Relaxed structures from a DFT study of Co at the Σ3 (112)[1-10] symmetric tilt grain boundary in fcc Cu

They can include metastable forms and reference structures, such as a clean host or a free molecule. Learned potentials proposed many of the starting structures, and made any amorphous part.

A periodic cell (CoCu231, net moment 1.9 μB), relaxed in r2SCAN with the first 20 atoms held:
232
Lattice="5.0567 6.1932 0 -5.0567 6.1932 0 0 0 42.5377" pbc="T T T"
Cu 0 0.061 0.922
Cu -1.264 4.151 0.874
Cu 1.264 4.15 0.874
Cu -2.528 6.254 0.922
Cu 0 6.254 0.922
Cu 2.528 6.254 0.922
Cu -1.264 10.344 0.874
Cu 1.264 10.344 0.874
Cu -2.529 3.63 40.982
Cu 0 3.63 40.982
Cu 2.529 3.63 40.982
Cu 0 9.823 40.982
Cu -3.793 5.758 41.424
Cu -1.264 5.758 41.424
Cu 1.264 5.758 41.424
Cu 3.793 5.758 41.424
Cu -1.264 1.926 42.401
Cu 1.264 1.926 42.401
Cu -1.264 8.119 42.401
Cu 1.264 8.119 42.401
Cu 0.001 2.328 2.026
Cu -2.527 8.522 2.026
Cu 0.002 8.522 2.026
Cu 2.53 8.522 2.026
Cu -3.791 6.578 2.959
Cu -1.262 6.579 2.959
Cu 1.266 6.579 2.959
Cu 3.794 6.579 2.959
Cu -2.525 4.493 3.241
Cu 0.003 4.493 3.241
Cu 2.531 4.493 3.241
Cu 0.003 10.686 3.241
Cu -1.262 2.53 4.213
Cu 1.267 2.53 4.213
Cu -1.262 8.724 4.213
Cu 1.267 8.724 4.213
Cu 0.001 0.479 5.033
Cu -2.527 6.673 5.033
Cu 0.002 6.673 5.033
Cu 2.53 6.673 5.033
Cu -1.263 4.608 5.561
Cu 1.265 4.608 5.562
Cu -1.263 10.802 5.562
Cu 1.265 10.802 5.561
Cu 0.001 2.573 6.402
Cu -2.528 8.766 6.402
Cu 0.001 8.766 6.402
Cu 2.529 8.766 6.402
Cu -3.793 6.695 7.162
Cu -1.265 6.695 7.162
Cu 1.264 6.695 7.162
Cu 3.792 6.695 7.162
Cu -2.531 4.635 7.808
Cu -0.002 4.635 7.808
Cu 2.526 4.635 7.808
Cu -0.002 10.828 7.808
Cu -1.266 2.581 8.589
Cu 1.262 2.581 8.589
Cu -1.266 8.774 8.589
Cu 1.262 8.774 8.589
Cu -0.003 0.514 9.327
Cu -2.531 6.707 9.326
Cu -0.003 6.707 9.327
Cu 2.525 6.707 9.326
Cu -1.268 4.646 10.02
Cu 1.26 4.646 10.02
Cu 3.788 4.646 10.02
Cu 1.26 10.839 10.02
Cu -0.004 2.587 10.778
Cu -2.533 8.78 10.778
Cu -0.004 8.78 10.778
Cu 2.524 8.78 10.778
Cu -3.798 6.717 11.507
Cu -1.27 6.717 11.507
Cu 1.259 6.717 11.507
Cu 3.787 6.717 11.507
Cu -2.535 4.654 12.215
Cu -0.007 4.654 12.216
Cu 2.522 4.654 12.215
Cu -0.006 10.847 12.216
Cu -1.271 2.593 12.973
Cu 1.258 2.593 12.973
Cu -1.271 8.786 12.973
Cu 1.257 8.786 12.973
Cu -0.008 0.531 13.691
Cu -2.536 6.724 13.691
Cu -0.008 6.724 13.691
Cu 2.521 6.724 13.691
Cu -3.801 4.66 14.402
Cu -1.273 4.66 14.402
Cu 1.256 4.66 14.402
Cu 3.784 4.659 14.402
Cu -0.009 2.599 15.18
Cu -2.537 8.791 15.18
Cu -0.009 8.792 15.18
Cu 2.52 8.792 15.179
Cu -3.802 6.735 15.871
Cu -1.274 6.735 15.871
Cu 1.255 6.735 15.871
Cu 3.783 6.735 15.871
Cu -2.539 4.665 16.579
Cu -0.011 4.665 16.577
Cu 2.518 4.664 16.577
Cu -0.01 10.858 16.577
Cu -1.276 2.606 17.407
Cu 1.254 2.607 17.408
Cu -1.275 8.8 17.408
Cu 1.254 8.8 17.407
Cu -0.011 0.556 18.035
Cu -2.54 6.749 18.035
Cu -0.012 6.749 18.035
Cu 2.517 6.748 18.035
Cu -3.805 4.67 18.74
Cu -1.276 4.671 18.741
Cu 1.251 4.672 18.738
Cu 3.781 4.672 18.738
Cu -0.013 2.65 19.711
Cu -2.541 8.843 19.713
Cu -0.012 8.844 19.712
Cu 2.516 8.843 19.714
Cu -3.806 6.713 20.156
Cu -1.275 6.713 20.156
Cu 1.251 6.714 20.155
Cu 3.782 6.714 20.155
Cu -1.278 4.357 21.13
Cu 1.251 4.354 21.128
Cu -1.276 10.547 21.129
Cu 1.253 10.55 21.13
Cu -1.28 2.127 22.129
Cu 1.247 2.123 22.129
Cu -1.277 8.316 22.13
Cu 1.25 8.32 22.129
Cu -0.016 0.02 22.198
Cu -2.542 6.215 22.197
Cu -0.011 6.213 22.198
Cu 2.515 6.217 22.197
Cu -2.543 3.944 23.293
Cu -0.016 3.944 23.292
Co 2.513 3.947 23.288
Cu -0.014 10.137 23.292
Cu -3.807 5.882 24.233
Cu -1.279 5.882 24.233
Cu 1.248 5.886 24.236
Cu 3.779 5.886 24.236
Cu -0.013 1.78 24.501
Cu -2.544 7.968 24.506
Cu -0.019 7.973 24.501
Cu 2.512 7.972 24.503
Cu -1.28 3.734 25.481
Cu 1.248 3.735 25.482
Cu -1.28 9.929 25.482
Cu 1.249 9.928 25.481
Cu -2.543 5.785 26.306
Cu -0.016 5.785 26.307
Cu 2.514 5.784 26.306
Cu -0.013 11.978 26.307
Cu -1.277 1.657 26.826
Cu 1.25 1.657 26.83
Cu -1.277 7.85 26.83
Cu 1.25 7.85 26.826
Cu -2.542 3.691 27.67
Cu -0.014 3.692 27.671
Cu 2.515 3.691 27.671
Cu -0.013 9.885 27.671
Cu -3.805 5.763 28.434
Cu -1.276 5.763 28.433
Cu 1.252 5.764 28.433
Cu 3.78 5.764 28.433
Cu -0.011 1.632 29.077
Cu -2.539 7.825 29.076
Cu -0.01 7.825 29.077
Cu 2.518 7.825 29.075
Cu -1.275 3.686 29.858
Cu 1.254 3.686 29.858
Cu -1.274 9.879 29.858
Cu 1.254 9.879 29.858
Cu -2.538 5.754 30.597
Cu -0.009 5.754 30.597
Cu 2.519 5.754 30.598
Cu -0.009 11.947 30.597
Cu -1.272 1.622 31.289
Cu 1.256 1.622 31.29
Cu -1.272 7.816 31.29
Cu 1.256 7.815 31.289
Cu -2.536 3.683 32.048
Cu -0.008 3.683 32.047
Cu 2.52 3.683 32.047
Cu -0.008 9.876 32.047
Cu -3.8 5.746 32.777
Cu -1.271 5.746 32.777
Cu 1.257 5.746 32.777
Cu 3.786 5.746 32.777
Cu -0.006 1.617 33.485
Cu -2.534 7.811 33.486
Cu -0.006 7.811 33.485
Cu 2.522 7.811 33.486
Cu -1.269 3.679 34.242
Cu 1.259 3.679 34.242
Cu -1.27 9.872 34.242
Cu 1.259 9.872 34.243
Cu -2.533 5.741 34.96
Cu -0.005 5.741 34.961
Cu 2.524 5.741 34.96
Cu -0.004 11.935 34.961
Cu -1.268 1.614 35.673
Cu 1.26 1.614 35.673
Cu -1.268 7.807 35.673
Cu 1.261 7.807 35.673
Cu -2.532 3.675 36.449
Cu -0.003 3.675 36.449
Cu 2.525 3.675 36.449
Cu -0.003 9.869 36.449
Cu -3.795 5.733 37.141
Cu -1.267 5.733 37.141
Cu 1.262 5.733 37.14
Cu 3.79 5.733 37.14
Cu -0.001 1.611 37.849
Cu -2.53 7.804 37.849
Cu -0.001 7.804 37.849
Cu 2.527 7.804 37.849
Cu -1.265 3.67 38.677
Cu 1.263 3.67 38.677
Cu -1.265 9.863 38.677
Cu 1.263 9.863 38.677
Cu -2.529 5.722 39.305
Cu 0 5.722 39.304
Cu 2.528 5.722 39.304
Cu 0 11.915 39.304
Cu -1.263 1.607 40.011
Cu 1.265 1.607 40.011
Cu -1.263 7.801 40.011
Cu 1.265 7.801 40.011

A periodic cell (CoCu231, net moment 1.9 μB), relaxed in r2SCAN with the first 20 atoms held:
232
Lattice="5.0567 6.1932 0 -5.0567 6.1932 0 0 0 42.5377" pbc="T T T"
Cu 0 0.061 0.922
Cu -1.264 4.151 0.874
Cu 1.264 4.15 0.874
Cu -2.528 6.254 0.922
Cu 0 6.254 0.922
Cu 2.528 6.254 0.922
Cu -1.264 10.344 0.874
Cu 1.264 10.344 0.874
Cu -2.529 3.63 40.982
Cu 0 3.63 40.982
Cu 2.529 3.63 40.982
Cu 0 9.823 40.982
Cu -3.793 5.758 41.424
Cu -1.264 5.758 41.424
Cu 1.264 5.758 41.424
Cu 3.793 5.758 41.424
Cu -1.264 1.926 42.401
Cu 1.264 1.926 42.401
Cu -1.264 8.119 42.401
Cu 1.264 8.119 42.401
Cu 0.001 2.33 2.026
Cu -2.527 8.523 2.026
Cu 0.002 8.523 2.026
Cu 2.53 8.523 2.025
Cu -3.791 6.582 2.959
Cu -1.262 6.582 2.959
Cu 1.266 6.582 2.96
Cu 3.794 6.582 2.959
Cu -2.525 4.497 3.238
Cu 0.003 4.497 3.238
Cu 2.531 4.497 3.238
Cu 0.003 10.69 3.239
Cu -1.262 2.537 4.212
Cu 1.267 2.537 4.212
Cu -1.262 8.73 4.212
Cu 1.267 8.73 4.212
Cu 0.002 0.488 5.033
Cu -2.527 6.681 5.034
Cu 0.001 6.681 5.034
Cu 2.53 6.681 5.033
Cu -1.263 4.617 5.559
Cu 1.265 4.617 5.559
Cu -1.263 10.81 5.559
Cu 1.265 10.81 5.559
Cu 0.001 2.584 6.401
Cu -2.528 8.777 6.401
Cu 0.001 8.777 6.401
Cu 2.529 8.777 6.401
Cu -3.793 6.707 7.162
Cu -1.265 6.707 7.162
Cu 1.264 6.707 7.162
Cu 3.792 6.707 7.162
Cu -2.531 4.647 7.806
Cu -0.002 4.647 7.806
Cu 2.526 4.647 7.806
Cu -0.002 10.84 7.806
Cu -1.266 2.594 8.588
Cu 1.262 2.594 8.588
Cu -1.266 8.787 8.587
Cu 1.262 8.787 8.588
Cu -0.003 0.528 9.326
Cu -2.532 6.721 9.326
Cu -0.003 6.721 9.326
Cu 2.525 6.721 9.326
Cu -3.797 4.661 10.018
Cu -1.269 4.661 10.018
Cu 1.26 4.661 10.018
Cu 3.788 4.661 10.018
Cu -0.004 2.602 10.777
Cu -2.533 8.795 10.777
Cu -0.005 8.795 10.777
Cu 2.524 8.795 10.777
Cu -3.798 6.733 11.507
Cu -1.27 6.733 11.506
Cu 1.259 6.733 11.507
Cu 3.787 6.732 11.506
Cu -2.534 4.67 12.213
Cu -0.007 4.67 12.213
Cu 2.522 4.67 12.213
Cu -0.006 10.864 12.213
Cu -1.271 2.609 12.971
Cu 1.258 2.611 12.973
Cu -1.271 8.804 12.972
Cu 1.257 8.804 12.972
Cu -0.008 0.549 13.691
Cu -2.536 6.743 13.69
Cu -0.008 6.743 13.69
Cu 2.521 6.743 13.691
Cu -3.801 4.679 14.4
Cu -1.273 4.677 14.4
Cu 1.255 4.679 14.4
Cu 3.784 4.68 14.398
Cu -0.009 2.618 15.178
Cu -2.537 8.812 15.179
Cu -0.009 8.812 15.179
Cu 2.519 8.811 15.178
Cu -3.801 6.755 15.871
Cu -1.274 6.753 15.871
Cu 1.253 6.755 15.871
Cu 3.783 6.757 15.875
Cu -2.538 4.683 16.575
Cu -0.011 4.683 16.575
Cu 2.52 4.687 16.576
Cu -0.012 10.88 16.576
Cu -1.275 2.624 17.408
Cu 1.256 2.627 17.406
Cu -1.275 8.817 17.409
Cu 1.25 8.82 17.406
Cu -0.008 0.574 18.039
Cu -2.539 6.768 18.037
Cu -0.012 6.768 18.037
Cu 2.514 6.767 18.039
Cu -3.799 4.688 18.737
Cu -1.276 4.689 18.738
Cu 1.247 4.688 18.737
Co 3.78 4.678 18.76
Cu -0.012 2.67 19.715
Cu -2.543 8.858 19.717
Cu -0.009 8.859 19.717
Cu 2.517 8.863 19.715
Cu -3.806 6.727 20.159
Cu -1.275 6.73 20.158
Cu 1.255 6.727 20.16
Cu 3.781 6.735 20.16
Cu -1.275 4.381 21.13
Cu 1.256 4.38 21.131
Cu -1.276 10.574 21.144
Cu 1.25 10.573 21.131
Cu 1.25 2.147 22.123
Cu -1.279 2.152 22.119
Cu -1.279 8.341 22.119
Cu 1.25 8.34 22.123
Cu -0.013 0.047 22.208
Cu -2.541 6.238 22.207
Cu -0.013 6.238 22.207
Cu 2.517 6.24 22.208
Cu -2.544 3.958 23.29
Cu -0.013 3.959 23.29
Cu 2.513 3.957 23.296
Cu -0.014 10.15 23.296
Cu -3.807 5.889 24.241
Cu -1.279 5.889 24.241
Cu 1.25 5.889 24.241
Cu 3.778 5.888 24.241
Cu -0.016 1.784 24.488
Cu -2.544 7.977 24.49
Cu -0.016 7.977 24.49
Cu 2.513 7.977 24.488
Cu -1.28 3.735 25.477
Cu 1.248 3.734 25.48
Cu -1.28 9.928 25.481
Cu 1.249 9.927 25.48
Cu -2.543 5.78 26.309
Cu -0.014 5.78 26.309
Cu 2.514 5.78 26.31
Cu -0.015 11.973 26.31
Cu -1.278 1.653 26.818
Cu 1.25 1.653 26.819
Cu -1.278 7.846 26.82
Cu 1.251 7.846 26.819
Cu -2.541 3.685 27.668
Cu -0.014 3.685 27.668
Cu 2.514 3.685 27.669
Cu -0.013 9.878 27.669
Cu -3.805 5.758 28.434
Cu -1.276 5.758 28.433
Cu 1.252 5.758 28.434
Cu 3.78 5.758 28.434
Cu -0.01 1.626 29.072
Cu -2.539 7.82 29.072
Cu -0.01 7.82 29.072
Cu 2.518 7.819 29.072
Cu -1.275 3.68 29.856
Cu 1.253 3.68 29.856
Cu -1.275 9.874 29.856
Cu 1.254 9.874 29.856
Cu -2.538 5.749 30.596
Cu -0.009 5.749 30.596
Cu 2.519 5.749 30.596
Cu -0.009 11.942 30.596
Cu -1.272 1.618 31.287
Cu 1.256 1.617 31.287
Cu -1.272 7.811 31.287
Cu 1.256 7.811 31.287
Cu -2.536 3.678 32.046
Cu -0.008 3.678 32.046
Cu 2.52 3.678 32.046
Cu -0.008 9.871 32.046
Cu -3.799 5.742 32.776
Cu -1.271 5.742 32.776
Cu 1.257 5.742 32.776
Cu 3.786 5.742 32.776
Cu -0.006 1.614 33.484
Cu -2.534 7.807 33.484
Cu -0.006 7.807 33.484
Cu 2.523 7.807 33.484
Cu -1.27 3.675 34.241
Cu 1.259 3.675 34.241
Cu -1.27 9.869 34.241
Cu 1.259 9.868 34.241
Cu -2.533 5.738 34.96
Cu -0.004 5.738 34.96
Cu 2.524 5.738 34.96
Cu -0.004 11.931 34.96
Cu -1.268 1.611 35.672
Cu 1.261 1.611 35.672
Cu -1.268 7.804 35.672
Cu 1.261 7.804 35.672
Cu -2.531 3.673 36.448
Cu -0.003 3.673 36.448
Cu 2.525 3.673 36.448
Cu -0.003 9.866 36.448
Cu -3.795 5.731 37.14
Cu -1.266 5.731 37.14
Cu 1.262 5.731 37.14
Cu 3.79 5.731 37.14
Cu -0.001 1.609 37.848
Cu -2.53 7.802 37.848
Cu -0.001 7.802 37.848
Cu 2.527 7.802 37.848
Cu -1.265 3.669 38.676
Cu 1.264 3.669 38.676
Cu -1.265 9.862 38.676
Cu 1.263 9.862 38.676
Cu -2.529 5.721 39.304
Cu 0 5.721 39.304
Cu 2.528 5.721 39.304
Cu 0 11.914 39.304
Cu -1.263 1.607 40.011
Cu 1.265 1.607 40.011
Cu -1.263 7.8 40.011
Cu 1.265 7.8 40.011

A periodic cell (CoCu231, net moment 1.9 μB), relaxed in r2SCAN with the first 20 atoms held:
232
Lattice="5.0567 6.1932 0 -5.0567 6.1932 0 0 0 42.5377" pbc="T T T"
Cu 0 0.061 0.922
Cu -1.264 4.151 0.874
Cu 1.264 4.15 0.874
Cu -2.528 6.254 0.922
Cu 0 6.254 0.922
Cu 2.528 6.254 0.922
Cu -1.264 10.344 0.874
Cu 1.264 10.344 0.874
Cu -2.529 3.63 40.982
Cu 0 3.63 40.982
Cu 2.529 3.63 40.982
Cu 0 9.823 40.982
Cu -3.793 5.758 41.424
Cu -1.264 5.758 41.424
Cu 1.264 5.758 41.424
Cu 3.793 5.758 41.424
Cu -1.264 1.926 42.401
Cu 1.264 1.926 42.401
Cu -1.264 8.119 42.401
Cu 1.264 8.119 42.401
Cu 0.001 2.33 2.026
Cu -2.527 8.524 2.025
Cu 0.001 8.524 2.026
Cu 2.53 8.524 2.025
Cu -3.791 6.583 2.96
Cu -1.263 6.583 2.96
Cu 1.266 6.583 2.96
Cu 3.794 6.583 2.96
Cu -2.525 4.498 3.237
Cu 0.003 4.498 3.238
Cu 2.531 4.498 3.237
Cu 0.003 10.691 3.237
Cu -1.262 2.539 4.212
Cu 1.267 2.539 4.212
Cu -1.262 8.732 4.212
Cu 1.267 8.732 4.212
Cu 0.002 0.491 5.034
Cu -2.527 6.684 5.034
Cu 0.001 6.684 5.034
Cu 2.53 6.684 5.034
Cu -1.263 4.62 5.558
Cu 1.265 4.62 5.558
Cu -1.263 10.813 5.558
Cu 1.265 10.813 5.558
Cu 0 2.587 6.4
Cu -2.528 8.78 6.4
Cu 0.001 8.78 6.4
Cu 2.529 8.78 6.4
Cu -3.793 6.71 7.161
Cu -1.265 6.71 7.162
Cu 1.263 6.71 7.161
Cu 3.792 6.71 7.162
Cu -2.531 4.65 7.806
Cu -0.002 4.65 7.806
Cu 2.526 4.65 7.805
Cu -0.002 10.844 7.805
Cu -1.267 2.598 8.588
Cu 1.262 2.598 8.587
Cu -1.266 8.791 8.587
Cu 1.262 8.791 8.587
Cu -0.003 0.532 9.325
Cu -2.532 6.725 9.325
Cu -0.003 6.725 9.326
Cu 2.525 6.725 9.325
Cu -3.797 4.665 10.018
Cu -1.269 4.665 10.018
Cu 1.26 4.665 10.018
Cu 3.788 4.665 10.018
Cu -0.005 2.607 10.776
Cu -2.533 8.8 10.776
Cu -0.005 8.8 10.776
Cu 2.524 8.8 10.776
Cu -3.798 6.738 11.506
Cu -1.27 6.737 11.506
Cu 1.258 6.738 11.506
Cu 3.787 6.738 11.505
Cu -2.535 4.676 12.214
Cu -0.007 4.676 12.213
Cu 2.522 4.675 12.213
Cu -0.007 10.868 12.213
Cu -1.271 2.616 12.971
Cu 1.257 2.615 12.971
Cu -1.271 8.809 12.971
Cu 1.257 8.809 12.971
Cu -0.008 0.554 13.689
Cu -2.536 6.748 13.69
Cu -0.008 6.748 13.69
Cu 2.521 6.747 13.689
Cu -3.802 4.684 14.399
Cu -1.273 4.685 14.4
Cu 1.256 4.684 14.4
Cu 3.784 4.683 14.401
Cu -0.009 2.624 15.176
Cu -2.537 8.818 15.178
Cu -0.009 8.818 15.178
Cu 2.519 8.817 15.176
Cu -3.804 6.761 15.87
Cu -1.274 6.762 15.873
Cu 1.255 6.761 15.87
Cu 3.782 6.76 15.869
Cu -2.54 4.691 16.573
Cu -0.01 4.691 16.574
Cu 2.518 4.692 16.577
Cu -0.011 10.885 16.577
Cu -1.276 2.633 17.402
Cu 1.252 2.636 17.404
Cu -1.276 8.827 17.407
Cu 1.254 8.829 17.404
Cu -0.014 0.585 18.035
Cu -2.542 6.778 18.037
Cu -0.01 6.778 18.038
Cu 2.518 6.778 18.035
Cu -3.803 4.703 18.737
Cu -1.277 4.698 18.732
Cu 1.25 4.703 18.738
Cu 3.78 4.703 18.738
Cu -0.013 2.681 19.71
Cu -2.538 8.874 19.707
Cu -0.014 8.874 19.706
Cu 2.517 8.874 19.711
Cu -3.81 6.744 20.159
Co -1.277 6.725 20.18
Cu 1.256 6.743 20.16
Cu 3.78 6.74 20.16
Cu -1.276 4.391 21.13
Cu 1.253 4.396 21.127
Cu -1.276 10.584 21.131
Cu 1.252 10.589 21.127
Cu -1.279 2.159 22.111
Cu 1.25 2.162 22.105
Cu -1.278 8.35 22.116
Cu 1.25 8.356 22.105
Cu -0.015 0.055 22.215
Cu -2.549 6.249 22.221
Cu -0.005 6.249 22.222
Cu 2.517 6.249 22.215
Cu -2.544 3.963 23.287
Cu -0.013 3.963 23.287
Cu 2.514 3.962 23.29
Cu -0.014 10.155 23.29
Cu -1.279 5.886 24.247
Cu 3.778 5.888 24.249
Cu -3.811 5.886 24.252
Cu 1.254 5.886 24.253
Cu -0.016 1.785 24.473
Cu -2.545 7.976 24.48
Cu -0.015 7.976 24.48
Cu 2.512 7.978 24.473
Cu -1.28 3.727 25.476
Cu 1.248 3.727 25.476
Cu -1.28 9.92 25.476
Cu 1.25 9.92 25.476
Cu -2.542 5.769 26.314
Cu -0.015 5.769 26.314
Cu 2.515 5.767 26.317
Cu -0.016 11.961 26.317
Cu -1.278 1.643 26.811
Cu 1.25 1.643 26.812
Cu -1.278 7.836 26.813
Cu 1.251 7.836 26.813
Cu -2.542 3.674 27.667
Cu -0.014 3.673 27.667
Cu 2.515 3.673 27.667
Cu -0.013 9.866 27.667
Cu -3.804 5.747 28.435
Cu -1.276 5.747 28.435
Cu 1.251 5.747 28.435
Cu 3.78 5.747 28.438
Cu -0.011 1.616 29.069
Cu -2.539 7.809 29.069
Cu -0.01 7.809 29.069
Cu 2.518 7.809 29.069
Cu -1.275 3.67 29.855
Cu 1.254 3.67 29.855
Cu -1.275 9.863 29.855
Cu 1.253 9.863 29.855
Cu -2.538 5.739 30.596
Cu -0.009 5.739 30.596
Cu 2.518 5.739 30.597
Cu -0.009 11.933 30.597
Cu -1.272 1.609 31.285
Cu 1.256 1.609 31.285
Cu -1.272 7.802 31.285
Cu 1.256 7.802 31.285
Cu -2.536 3.67 32.045
Cu -0.008 3.67 32.045
Cu 2.521 3.67 32.045
Cu -0.008 9.863 32.045
Cu -3.799 5.735 32.776
Cu -1.271 5.735 32.776
Cu 1.257 5.735 32.776
Cu 3.786 5.735 32.775
Cu -0.006 1.607 33.483
Cu -2.534 7.8 33.483
Cu -0.006 7.8 33.483
Cu 2.523 7.8 33.483
Cu -1.27 3.669 34.24
Cu 1.259 3.669 34.24
Cu -1.27 9.862 34.241
Cu 1.259 9.862 34.24
Cu -2.533 5.732 34.959
Cu -0.005 5.732 34.959
Cu 2.524 5.732 34.959
Cu -0.005 11.926 34.959
Cu -1.268 1.606 35.671
Cu 1.261 1.606 35.671
Cu -1.268 7.799 35.671
Cu 1.261 7.799 35.671
Cu -2.532 3.668 36.447
Cu -0.003 3.668 36.447
Cu 2.525 3.668 36.447
Cu -0.003 9.862 36.447
Cu -3.795 5.727 37.139
Cu -1.266 5.727 37.14
Cu 1.262 5.727 37.139
Cu 3.79 5.727 37.139
Cu -0.001 1.606 37.848
Cu -2.53 7.799 37.848
Cu -0.001 7.799 37.848
Cu 2.527 7.799 37.848
Cu -1.265 3.666 38.676
Cu 1.263 3.667 38.676
Cu -1.265 9.86 38.676
Cu 1.264 9.86 38.675
Cu -2.529 5.719 39.304
Cu 0 5.719 39.304
Cu 2.528 5.719 39.304
Cu 0 11.912 39.304
Cu -1.263 1.606 40.011
Cu 1.265 1.606 40.011
Cu -1.263 7.799 40.011
Cu 1.265 7.799 40.011
